Relaxed structures: TiTl on amorphous SiO2

The learned potential PET-MAD made the oxide and the electrode by melting and quenching. DFT then relaxed the atoms toward forces of 0.1 eV/Å.

A periodic stack of oxide and electrode (O68Si34Ti26Tl26), relaxed in r2SCAN:
154
Lattice="10.5 0 0 0 10.5 0 0 0 26.9196" pbc="T T T"
O 4.93 4.995 0.241
Si 3.112 8.151 0.366
Si 4.783 3.435 0.642
O 8.972 3.592 0.694
O 6.296 2.857 0.772
Si 10.357 4.463 0.805
Si 5.508 6.354 0.906
O 6.932 9.563 1.004
O 1.169 3.556 1.095
O 4.261 7.346 1.169
O 2.359 9.12 1.408
Si 7.755 2.855 1.504
O 2.067 1.212 1.749
O 8.176 1.311 1.736
O 3.771 3.299 1.912
O 10.149 5.519 2.017
Si 2.219 2.788 2.062
O 6.381 5.953 2.209
Si 7.566 10.391 2.236
Si 2.097 10.279 2.5
O 7.506 3.622 2.912
O 8.703 9.463 2.885
O 6.413 0.176 3.329
O 0.707 9.993 3.257
Si 7.033 5.087 3.417
O 1.819 3.084 3.595
Si 9.955 5.991 3.553
O 3.251 10.367 3.627
O 10.321 7.549 3.684
Si 9.976 9.118 3.81
O 8.387 5.79 3.983
O 4.369 7.158 4.055
O 5.838 4.921 4.517
O 0.496 5.179 4.5
Si 1.712 4.147 4.807
Si 6.298 0.011 4.94
Si 4.505 5.758 4.927
O 3.156 4.891 4.961
Si 3.451 0.066 5.224
O 6.092 8.912 5.289
O 4.923 0.751 5.415
Si 4.722 8.048 5.412
O 9.661 9.448 5.359
O 7.632 0.595 5.626
O 3.54 9.057 5.849
O 2.263 0.87 5.913
O 1.372 3.319 6.141
O 10.145 1.339 6.253
O 4.806 6.654 6.307
Si 9.047 0.116 6.357
Si 1.148 1.795 6.652
Tl 9.501 6.811 7.348
O 1.38 1.701 8.253
Tl 6.234 4.966 8.356
Tl 8.243 10.171 8.84
Tl 1.739 5.448 8.925
Tl 1.913 8.621 9.051
Tl 9.196 4.411 9.407
Tl 5.021 8.013 9.36
Ti 2.428 0.791 9.698
Tl 5.271 1.277 10.01
Ti 0.818 2.679 9.956
Ti 3.412 3.69 10.334
Tl 7.819 7.327 10.318
Ti 0.223 7.151 10.881
Tl 10.177 0.19 11.191
Ti 7.942 2.198 11.194
Ti 3.038 6.766 11.328
Tl 6.028 4.231 11.402
Ti 7.197 9.916 11.454
Ti 1.404 4.71 11.882
Ti 8.902 5.426 12.021
Tl 4.432 9.408 12.112
Tl 2.615 1.922 12.405
Ti 1.621 9.053 12.532
Ti 5.957 6.795 12.744
Ti 5.712 1.361 13.016
Ti 9.331 8.511 13.023
Tl 9.979 3.109 13.121
Ti 3.881 4.856 13.208
Ti 0.703 6.547 13.452
Ti 8.154 0.834 13.553
Ti 3.488 7.499 13.948
Ti 7.148 3.631 13.954
Ti 0.518 0.546 14.121
Ti 6.475 9.179 14.193
Tl 8.242 6.446 14.629
Ti 3.098 0.195 14.655
Ti 1.734 2.869 15.03
Ti 1.136 8.648 15.185
Tl 4.615 3.102 15.288
Ti 5.47 6.087 15.319
Ti 6.559 1.164 15.717
Tl 2.427 5.599 15.733
Tl 8.933 9.683 15.893
Tl 9.287 2.3 16.082
Tl 4.414 8.74 16.358
Ti 1.048 0.709 16.648
Tl 7.163 4.282 16.979
Tl 10.252 5.168 17.173
Tl 3.684 1.224 17.52
Tl 7.545 7.471 17.681
Tl 6.459 10.241 18.481
Tl 4.669 3.82 18.969
O 10.233 7.427 19.574
O 0.54 2.031 20.197
O 0.046 4.799 20.432
O 1.282 9.8 20.483
Si 0.238 8.533 20.711
Si 10.038 6.295 20.803
Si 1.19 0.832 21.134
Si 10.425 3.296 21.061
O 9.363 9.214 21.24
O 8.876 2.965 21.295
O 8.531 6.195 21.425
O 2.521 1.568 21.752
O 0.509 7.261 21.769
O 6.319 2.793 21.924
O 3.375 6.879 22.13
O 7.982 0.608 22.212
Si 7.821 2.195 22.229
O 6.169 7.329 22.214
O 0.159 0.636 22.389
O 0.743 3.341 22.472
O 3.16 4.248 22.482
Si 9.311 10.239 22.481
Si 7.481 6.453 22.646
Si 2.283 2.886 22.729
Si 4.72 7.393 22.951
O 6.84 5.093 23.21
Si 3.126 5.681 23.267
Si 6.43 3.569 23.399
O 4.492 8.863 23.557
O 7.811 2.752 23.783
O 8.252 7.159 23.867
O 9.319 9.541 23.912
O 4.491 6.182 24.072
O 2.645 2.423 24.229
O 5.17 3.266 24.321
O 1.9 5.68 24.323
O 4.551 0.687 24.696
Si 9.218 8.142 24.706
Si 4.095 2.203 24.916
O 0.166 7.497 24.914
Si 4.744 9.616 24.966
O 6.27 9.349 25.41
Si 1.098 6.363 25.575
O 3.738 9.072 26.104
O 8.611 8.473 26.163
O 0.177 5.267 26.347
O 3.986 2.563 26.466
O 2.104 7.068 26.625
Si 7.074 8.636 26.618
O 6.505 7.139 26.831

A periodic stack of oxide and electrode (O68Si34Ti26Tl26), relaxed in r2SCAN:
154
Lattice="10.5 0 0 0 10.5 0 0 0 27.6481" pbc="T T T"
O 4.784 1.567 0.208
O 7.846 8.54 0.758
Si 9.252 7.735 0.929
O 2.725 0.378 1.25
Si 6.367 9.015 1.182
O 10.175 8.834 1.632
Si 5.383 1.44 1.701
O 6.2 0.045 1.805
O 9.468 6.384 1.842
O 6.012 2.877 2.237
O 5.996 7.866 2.228
O 0.583 0.521 2.461
O 1.591 6.183 2.477
O 3.753 4.507 2.56
Si 2.181 0.832 2.744
O 4.092 1.729 2.785
Si 0.045 5.809 2.936
Si 10.125 9.834 2.877
Si 4.657 3.284 3.123
O 10.485 4.195 3.112
Si 2.956 5.768 3.265
O 1.781 2.293 3.44
O 8.659 10.417 3.354
O 4.017 6.96 3.513
Si 5.536 7.487 3.692
O 2.73 10.21 3.817
Si 0.418 2.952 4.076
O 0.209 9.073 4.177
O 9.536 2.139 4.373
O 6.498 6.393 4.441
O 10.165 6.413 4.392
O 5.702 8.837 4.581
Si 8.586 0.857 4.704
O 4.904 3.563 4.675
O 2.447 5.376 4.727
O 7.036 1.244 5.109
Si 3.025 10.18 5.413
O 4.16 0.87 5.553
O 0.964 3.389 5.556
Si 0.115 9.493 5.736
O 9.349 0.02 5.898
Si 1.873 4.638 6.03
Si 6.836 6.255 6.042
Si 10.038 6.559 5.996
Si 5.703 1.096 6.101
O 1.54 10.213 6.129
O 3.76 8.902 6.164
Si 5.401 8.851 6.188
Si 4.867 3.838 6.284
O 8.45 6.162 6.333
O 10.304 8.089 6.499
O 5.972 4.99 6.592
O 0.749 5.664 6.69
O 3.318 4.197 6.75
O 6.15 7.548 6.789
O 5.501 2.479 6.937
O 5.99 10.194 6.888
Tl 8.851 3.308 8.39
Tl 3.903 6.529 9.302
Tl 1.338 3.308 9.364
Tl 6.971 5.89 9.961
Tl 10.415 0.512 10.258
Tl 3.053 9.968 10.272
Tl 7.588 1.384 10.422
Tl 4.506 3.484 10.595
Tl 6.194 8.854 10.677
Tl 9.623 5.042 11.092
Tl 1.37 7.25 11.075
Ti 2.267 1.761 11.737
Tl 9.043 8.399 11.734
Ti 5.289 0.809 12.023
Ti 1.848 4.507 12.168
Ti 10.052 2.582 12.428
Tl 4.753 5.987 12.608
Ti 7.015 3.385 12.696
Ti 3.568 8.591 12.769
Ti 0.757 10.043 12.953
Ti 8.143 0.45 13.24
Ti 4.139 2.958 13.421
Tl 7.746 6.184 13.541
Ti 6.1 9.07 13.662
Ti 3.332 0.451 13.925
Ti 1.574 7.298 13.913
Ti 10.315 4.925 14.025
Ti 1.488 2.41 14.162
Ti 6.059 1.617 14.574
Ti 9.49 8.702 14.692
Ti 8.585 2.893 14.813
Ti 5.809 4.431 15.123
Tl 2.719 4.928 15.14
Ti 4.046 7.509 15.203
Ti 10.061 0.707 15.265
Ti 1.679 9.424 15.578
Ti 7.567 10.286 15.986
Ti 3.501 2.321 16.139
Tl 6.937 7.515 16.32
Tl 4.615 10.011 16.297
Ti 0.206 3.756 16.49
Tl 0.336 6.69 16.48
Tl 8.14 4.801 17.021
Ti 8.778 1.829 17.405
Tl 1.29 1.27 17.53
Ti 9.82 9.546 17.477
Tl 5.955 2.357 17.584
Tl 4.776 5.515 17.735
Tl 2.09 4.626 18.619
O 10.398 8.739 19.07
Tl 3.808 0.336 19.36
Tl 7.828 0.295 19.424
Tl 9.702 3.257 19.738
Si 0.118 8.951 20.627
O 0.337 0.051 20.947
O 6.769 7.743 21.032
O 1.494 8.261 21.125
Si 7.765 9.033 21.401
O 9.321 8.451 21.477
O 4.168 8.043 21.641
O 5.209 5.591 21.725
O 2.635 5.981 21.66
Si 5.55 7.188 21.924
Si 2.633 7.575 21.99
O 1.085 2.242 22.096
Si 0.531 0.743 22.374
O 3.321 3.606 22.372
Si 3.808 5.143 22.424
O 7.389 9.436 22.964
Si 1.909 3.223 23.089
O 9.728 0.653 23.393
O 1.02 4.533 23.49
O 5.95 7.356 23.489
O 1.457 10.398 23.457
O 2.383 7.722 23.594
O 3.876 5.623 23.986
Si 6.778 8.562 24.179
O 2.214 2.451 24.47
Si 0.191 10.41 24.535
O 9.927 6.176 24.842
Si 3.032 6.786 24.76
Si 0.654 5.114 24.98
O 10.302 8.938 25.047
O 7.925 7.911 25.126
O 5.741 9.436 25.075
Si 9.466 7.606 25.496
O 1.883 5.993 25.585
O 0.403 0.986 25.74
Si 1.303 2.351 25.811
O 3.864 7.707 25.786
O 0.459 3.759 25.903
Si 4.607 9.091 26.184
O 3.519 10.291 26.385
O 2.337 2.149 27.027
O 9.695 7.385 27.076
Si 3.307 0.949 27.511
O 5.357 8.897 27.595
